Relaxed structures: Pm-3m LaAlO3(110) on P4mm PbTiO3(100)

3 cells of LaAlO3(110) on 4 of PbTiO3(100), with [001] along [010]; the film is strained by +3.2% and +3.2% in the plane and −1.3% along its normal. The learned potential PET-MAD placed the film on the substrate, for up to three pairs of terminations. DFT then relaxed up to 6 Å on each side of the interface, with the rest of the substrate held and the rest of the film rigid, and the same atoms of each slab alone.

The interface (21 Al, 21 La, 123 O, 20 Pb and 20 Ti atoms), relaxed in r2SCAN+rVV10:
205
Lattice="3.8953 0 0 0 16.5318 0 0 0 50.4" pbc="T T F"
O 1.945 2.581 6.654
Pb 0.01 3.959 6.666
O 1.945 6.714 6.654
Pb 0.01 8.092 6.666
O 1.945 10.847 6.654
Pb 0.01 12.225 6.666
O 1.945 14.98 6.654
Pb 0.01 16.358 6.666
O 1.941 0.439 8.515
Ti 1.952 2.214 8.502
O 3.893 2.579 8.534
O 1.941 4.572 8.515
Ti 1.952 6.347 8.502
O 3.893 6.712 8.534
O 1.941 8.704 8.515
Ti 1.952 10.479 8.502
O 3.893 10.844 8.534
O 1.941 12.838 8.515
Ti 1.952 14.613 8.502
O 3.893 14.977 8.534
O 1.944 2.558 10.506
Pb 0.008 4.118 10.53
O 1.944 6.691 10.506
Pb 0.008 8.251 10.53
O 1.944 10.824 10.506
Pb 0.008 12.384 10.53
O 1.944 14.957 10.506
Pb 0.008 16.517 10.53
O 1.948 0.443 12.44
Ti 1.948 2.231 12.44
O 0 2.542 12.44
O 1.948 4.576 12.44
Ti 1.948 6.364 12.44
O 0 6.676 12.44
O 1.948 8.709 12.44
Ti 1.948 10.496 12.44
O 0 10.808 12.44
O 1.948 12.842 12.44
Ti 1.948 14.629 12.44
O 0 14.941 12.44
Pb 0 0.016 14.388
O 1.948 2.542 14.388
Pb 0 4.149 14.388
O 1.948 6.676 14.388
Pb 0 8.282 14.388
O 1.948 10.808 14.388
Pb 0 12.415 14.388
O 1.948 14.941 14.388
O 1.948 0.443 16.335
Ti 1.948 2.231 16.335
O 0 2.542 16.335
O 1.948 4.576 16.335
Ti 1.948 6.364 16.335
O 0 6.676 16.335
O 1.948 8.709 16.335
Ti 1.948 10.496 16.335
O 0 10.808 16.335
O 1.948 12.842 16.335
Ti 1.948 14.629 16.335
O 0 14.941 16.335
Pb 0 0.016 18.283
O 1.948 2.542 18.283
Pb 0 4.149 18.283
O 1.948 6.676 18.283
Pb 0 8.282 18.283
O 1.948 10.808 18.283
Pb 0 12.415 18.283
O 1.948 14.941 18.283
O 1.953 0.437 20.236
Ti 1.96 2.22 20.196
O 0.004 2.544 20.177
O 1.949 4.649 20.193
Ti 1.95 6.401 20.243
O 1.948 12.769 20.153
Ti 1.956 14.555 20.211
O 3.892 14.885 20.152
O 0.001 6.754 20.311
Ti 1.95 10.54 20.309
O 0 10.818 20.294
O 1.948 8.754 20.353
Pb 0.053 0.117 22.033
O 1.944 2.63 22.066
Pb 0.01 12.523 22.135
O 1.917 14.639 22.105
Pb 0.023 4.041 22.168
O 1.947 6.708 22.264
Pb 0.001 8.153 22.279
O 1.945 10.968 22.315
O 1.969 0.355 23.585
O 3.891 2.335 23.872
O 3.894 6.273 24.049
O 3.886 14.912 23.966
Ti 2.037 15.137 24.012
Ti 2.057 2.248 24.126
Ti 1.953 6.025 24.154
O 3.894 11.086 24.237
Ti 1.947 11.011 24.357
O 1.947 4.249 24.487
O 1.946 9.687 25.57
O 1.946 12.436 25.554
O 1.951 1.614 25.826
O 1.946 6.794 25.817
O 1.93 15.3 25.854
Al 1.945 8.363 26.933
La 0 16.49 26.911
La 3.894 5.71 27.036
La 3.892 11.12 26.958
Al 1.94 13.81 26.965
O 3.893 8.342 27.074
O 3.888 13.833 27.107
Al 1.942 2.801 27.176
O 3.894 2.974 27.156
O 1.946 4.4 28.079
O 1.945 9.787 28.21
O 1.941 12.439 28.24
O 1.943 15.241 28.328
O 1.943 1.503 28.412
O 1.945 7.042 28.351
Al 1.944 0.06 29.63
O 3.891 0.077 29.6
Al 1.945 5.621 29.6
O 3.893 5.587 29.591
La 3.892 8.386 29.578
Al 1.944 11.103 29.583
O 3.891 11.092 29.598
La 3.89 13.862 29.595
La 3.892 2.789 29.654
O 1.945 4.157 30.839
O 1.944 9.7 30.891
O 1.944 12.469 30.91
O 1.944 15.23 30.94
O 1.944 1.427 30.968
O 1.945 6.915 30.966
La 3.892 0.078 32.24
Al 1.944 2.833 32.24
O 3.892 2.833 32.24
La 3.892 5.589 32.24
Al 1.944 8.344 32.24
O 3.892 8.344 32.24
La 3.892 11.099 32.24
Al 1.944 13.855 32.24
O 3.892 13.855 32.24
O 1.944 1.456 33.557
O 1.944 4.211 33.557
O 1.944 6.966 33.557
O 1.944 9.722 33.557
O 1.944 12.477 33.557
O 1.944 15.232 33.557
Al 1.944 0.078 34.874
O 3.892 0.078 34.874
La 3.892 2.833 34.874
Al 1.944 5.589 34.874
O 3.892 5.589 34.874
La 3.892 8.344 34.874
Al 1.944 11.099 34.874
O 3.892 11.099 34.874
La 3.892 13.855 34.874
O 1.944 1.456 36.191
O 1.944 4.211 36.191
O 1.944 6.966 36.191
O 1.944 9.722 36.191
O 1.944 12.477 36.191
O 1.944 15.232 36.191
La 3.892 0.078 37.508
Al 1.944 2.833 37.508
O 3.892 2.833 37.508
La 3.892 5.589 37.508
Al 1.944 8.344 37.508
O 3.892 8.344 37.508
La 3.892 11.099 37.508
Al 1.944 13.855 37.508
O 3.892 13.855 37.508
O 1.947 1.332 38.712
O 1.947 6.842 38.712
O 1.947 12.353 38.712
O 1.946 4.114 38.923
O 1.946 9.625 38.923
O 1.946 15.136 38.923
Al 1.946 0.083 40.148
La 3.887 2.893 40.132
Al 1.946 5.594 40.148
La 3.887 8.404 40.132
Al 1.946 11.105 40.148
La 3.887 13.915 40.132
O 3.893 0.034 40.156
O 3.893 5.545 40.156
O 3.893 11.056 40.156
O 1.947 1.603 41.224
O 1.947 7.113 41.224
O 1.947 12.624 41.224
O 1.946 4.332 41.699
O 1.946 9.843 41.699
O 1.946 15.354 41.699
Al 1.945 2.69 42.667
O 3.892 2.869 42.734
Al 1.945 8.201 42.667
O 3.892 8.38 42.734
Al 1.945 13.711 42.667
O 3.892 13.891 42.734
La 3.892 0.257 42.833
La 3.892 5.768 42.833
La 3.892 11.278 42.833
O 1.944 1.209 43.761
O 1.944 6.719 43.761
O 1.944 12.23 43.761

The strained slab of Pm-3m LaAlO3(110) alone (21 Al, 21 La and 63 O atoms), relaxed in r2SCAN+rVV10:
105
Lattice="3.8953 0 0 0 16.5318 0 0 0 32" pbc="T T F"
O 1.947 1.198 7.118
O 1.947 6.709 7.118
O 1.947 12.22 7.118
La 3.895 0.215 8.028
La 3.895 5.726 8.028
La 3.895 11.236 8.028
O 3.894 2.886 8.123
O 3.894 8.397 8.123
O 3.895 13.907 8.123
Al 1.947 2.677 8.198
Al 1.947 8.187 8.198
Al 1.947 13.698 8.198
O 1.947 4.333 9.161
O 1.947 9.843 9.161
O 1.947 15.354 9.162
O 1.947 1.608 9.648
O 1.946 7.119 9.648
O 1.947 12.63 9.648
O 3.894 0.035 10.701
Al 1.947 0.08 10.719
La 3.895 2.876 10.739
O 3.894 5.546 10.701
Al 1.946 5.59 10.719
La 0.001 8.387 10.739
Al 1.947 11.1 10.719
O 3.895 11.056 10.701
La 0 13.897 10.739
O 1.947 4.109 11.942
O 1.946 9.62 11.942
O 1.947 15.13 11.942
O 1.947 1.328 12.153
O 1.946 6.838 12.154
O 1.947 12.349 12.153
La 3.894 0.074 13.367
Al 1.947 2.83 13.367
O 3.894 2.83 13.367
La 3.894 5.585 13.367
Al 1.947 8.34 13.367
O 3.894 8.34 13.367
La 3.894 11.096 13.367
Al 1.947 13.851 13.367
O 3.894 13.851 13.367
O 1.947 1.452 14.684
O 1.947 4.207 14.684
O 1.947 6.963 14.684
O 1.947 9.718 14.684
O 1.947 12.473 14.684
O 1.947 15.229 14.684
Al 1.947 0.074 16.001
O 3.894 0.074 16.001
La 3.894 2.83 16.001
Al 1.947 5.585 16.001
O 3.894 5.585 16.001
La 3.894 8.34 16.001
Al 1.947 11.096 16.001
O 3.894 11.096 16.001
La 3.894 13.851 16.001
O 1.947 1.452 17.318
O 1.947 4.207 17.318
O 1.947 6.963 17.318
O 1.947 9.718 17.318
O 1.947 12.473 17.318
O 1.947 15.229 17.318
La 3.894 0.074 18.635
Al 1.947 2.83 18.635
O 3.894 2.83 18.635
La 3.894 5.585 18.635
Al 1.947 8.34 18.635
O 3.894 8.34 18.635
La 3.894 11.096 18.635
Al 1.947 13.851 18.635
O 3.894 13.851 18.635
O 1.949 1.328 19.839
O 1.949 6.838 19.839
O 1.949 12.349 19.839
O 1.948 4.111 20.05
O 1.948 9.621 20.05
O 1.948 15.132 20.05
O 0 0.031 21.283
Al 1.948 0.08 21.275
La 3.889 2.89 21.259
O 0 5.541 21.283
Al 1.948 5.59 21.275
La 3.889 8.4 21.259
O 0 11.052 21.283
Al 1.948 11.101 21.275
La 3.889 13.911 21.259
O 1.949 1.599 22.351
O 1.949 7.11 22.351
O 1.949 12.62 22.351
O 1.949 4.329 22.826
O 1.949 9.839 22.826
O 1.949 15.35 22.826
Al 1.948 2.687 23.794
Al 1.948 8.197 23.794
Al 1.948 13.708 23.794
O 3.895 2.866 23.86
O 3.895 8.376 23.86
O 3.895 13.887 23.86
La 3.894 0.254 23.96
La 3.894 5.764 23.96
La 3.894 11.275 23.96
O 1.946 1.205 24.888
O 1.946 6.716 24.888
O 1.946 12.226 24.888
